Relaxed structures: Cmc21 Rb2Se3(010) on Fd-3m Ge(100)

1 cell of Rb2Se3(010) on 4 of Ge(100), with [001] along [011]; the film is strained by +2.5% and +1.5% in the plane and −1.2% along its normal. The learned potential PET-MAD placed the film on the substrate, for up to three pairs of terminations. DFT then relaxed up to 6 Å on each side of the interface, with the rest of the substrate held and the rest of the film rigid, and the same atoms of each slab alone.

The interface (64 Ge, 8 H, 20 Rb and 30 Se atoms), relaxed in r2SCAN+rVV10:
122
Lattice="8.0016 0 0 0 8.0016 0 0 0 64" pbc="T T F"
H 1.194 2.016 7.389
H 2.812 2.007 7.394
H 5.195 2.016 7.389
H 6.813 2.007 7.394
H 1.194 6.016 7.389
H 2.812 6.008 7.394
H 5.195 6.016 7.389
H 6.813 6.008 7.394
Ge 0.005 2.009 8.333
Ge 4.006 2.009 8.333
Ge 0.005 6.01 8.333
Ge 4.006 6.01 8.333
Ge 0.003 0.008 9.71
Ge 4.004 0.008 9.71
Ge 0.003 4.009 9.71
Ge 4.004 4.009 9.71
Ge 2.004 0.005 11.12
Ge 6.004 0.005 11.12
Ge 2.004 4.005 11.12
Ge 6.004 4.005 11.12
Ge 2.001 2.005 12.54
Ge 6.002 2.005 12.54
Ge 2.001 6.005 12.54
Ge 6.002 6.005 12.54
Ge 0 2 13.957
Ge 4.001 2 13.957
Ge 0 6.001 13.957
Ge 4.001 6.001 13.957
Ge 0 0 15.372
Ge 4.001 0 15.372
Ge 0 4.001 15.372
Ge 4.001 4.001 15.372
Ge 2 0 16.786
Ge 6.001 0 16.786
Ge 2 4.001 16.786
Ge 6.001 4.001 16.786
Ge 2 2 18.201
Ge 6.001 2 18.201
Ge 2 6.001 18.201
Ge 6.001 6.001 18.201
Ge 0 2 19.615
Ge 4.001 2 19.615
Ge 0 6.001 19.615
Ge 4.001 6.001 19.615
Ge 0 0 21.03
Ge 4.001 0 21.03
Ge 0 4.001 21.03
Ge 4.001 4.001 21.03
Ge 2 0 22.444
Ge 6.001 0 22.444
Ge 2 4.001 22.444
Ge 6.001 4.001 22.444
Ge 2 2 23.859
Ge 6.001 2 23.859
Ge 2 6.001 23.859
Ge 6.001 6.001 23.859
Ge 7.989 1.988 25.226
Ge 7.989 6.013 25.226
Ge 4.017 1.991 25.348
Ge 4.017 6.01 25.348
Ge 0.004 -0.001 26.627
Ge 0 4 26.573
Ge 3.982 -0.001 26.843
Ge 3.993 4 26.802
Ge 1.892 4 28.094
Ge 6.089 -0.001 28.228
Ge 6.107 4 28.151
Ge 1.887 8.001 28.165
Ge 7 2.026 29.353
Ge 7 5.975 29.353
Ge 1.542 2.038 29.571
Ge 1.542 5.962 29.571
Se 6.081 2.086 31.743
Se 6.08 5.914 31.743
Rb 3.147 4.001 31.821
Rb 0.874 8.001 32.001
Se 7.257 4 32.564
Se 3.58 0.009 33.891
Se 2.295 1.909 34.562
Se 2.307 6.103 34.565
Rb 7.143 7.998 35.088
Rb 4.964 3.997 35.476
Rb 1.03 4.012 36.995
Rb 3.291 0.011 37.245
Se 6.322 1.889 37.926
Se 6.279 6.12 37.937
Se 7.679 7.995 38.459
Se 3.676 3.998 39.248
Se 2.279 2.123 39.773
Se 2.318 5.892 39.782
Rb 7.291 4.012 40.464
Rb 5.03 0.012 40.711
Rb 1.03 0.011 42.34
Rb 3.291 4.012 42.59
Se 6.279 2.119 43.282
Se 6.322 5.89 43.272
Se 7.679 3.994 43.804
Se 3.676 7.999 44.593
Se 2.318 1.891 45.128
Se 2.279 6.124 45.118
Rb 7.291 0.011 45.809
Rb 5.03 4.012 46.056
Rb 1.03 4.012 47.685
Rb 3.291 0.011 47.935
Se 6.322 1.889 48.617
Se 6.279 6.12 48.627
Se 7.679 7.995 49.149
Se 3.676 3.998 49.939
Se 2.279 2.123 50.463
Se 2.318 5.892 50.473
Rb 7.291 4.012 51.154
Rb 5.03 0.012 51.401
Rb 1.066 0.004 52.991
Rb 3.244 4.003 53.243
Se 6.299 2.116 54.023
Se 6.299 5.905 54.021
Se 7.677 4.011 54.539
Se 3.66 0.015 55.343
Se 2.285 1.905 55.834
Se 2.287 6.125 55.817
Rb 7.515 0.006 56.446
Rb 4.828 4.006 56.561

The strained slab of Cmc21 Rb2Se3(010) alone (20 Rb and 30 Se atoms), relaxed in r2SCAN+rVV10:
50
Lattice="8.0016 0 0 0 8.0016 0 0 0 38.4" pbc="T T F"
Rb 0.8 0.013 6.868
Rb 3.447 4.012 6.957
Se 6.227 2.131 7.582
Se 6.225 5.896 7.575
Se 7.622 4.015 8.041
Se 3.645 0.012 8.895
Se 2.248 1.895 9.403
Se 2.25 6.13 9.402
Rb 7.201 0.004 10.137
Rb 5.03 4.007 10.378
Rb 0.995 4.016 11.989
Rb 3.256 0.015 12.239
Se 6.288 1.893 12.921
Se 6.244 6.124 12.931
Se 7.645 8 13.453
Se 3.641 4.003 14.243
Se 2.244 2.128 14.767
Se 2.284 5.897 14.777
Rb 7.257 4.016 15.458
Rb 4.996 0.016 15.705
Rb 0.995 0.015 17.334
Rb 3.256 4.016 17.584
Se 6.244 2.124 18.276
Se 6.288 5.894 18.266
Se 7.645 3.999 18.798
Se 3.641 0.002 19.588
Se 2.284 1.896 20.122
Se 2.244 6.128 20.112
Rb 7.257 0.016 20.803
Rb 4.996 4.017 21.05
Rb 0.995 4.016 22.679
Rb 3.256 0.015 22.929
Se 6.288 1.893 23.611
Se 6.244 6.124 23.621
Se 7.645 8 24.143
Se 3.641 4.003 24.933
Se 2.244 2.128 25.457
Se 2.284 5.897 25.467
Rb 7.257 4.016 26.148
Rb 4.996 0.016 26.395
Rb 1.032 0.008 27.985
Rb 3.209 4.008 28.237
Se 6.265 2.121 29.017
Se 6.264 5.909 29.015
Se 7.643 4.016 29.533
Se 3.625 0.02 30.337
Se 2.25 1.91 30.828
Se 2.253 6.13 30.811
Rb 7.48 0.01 31.441
Rb 4.794 4.011 31.555
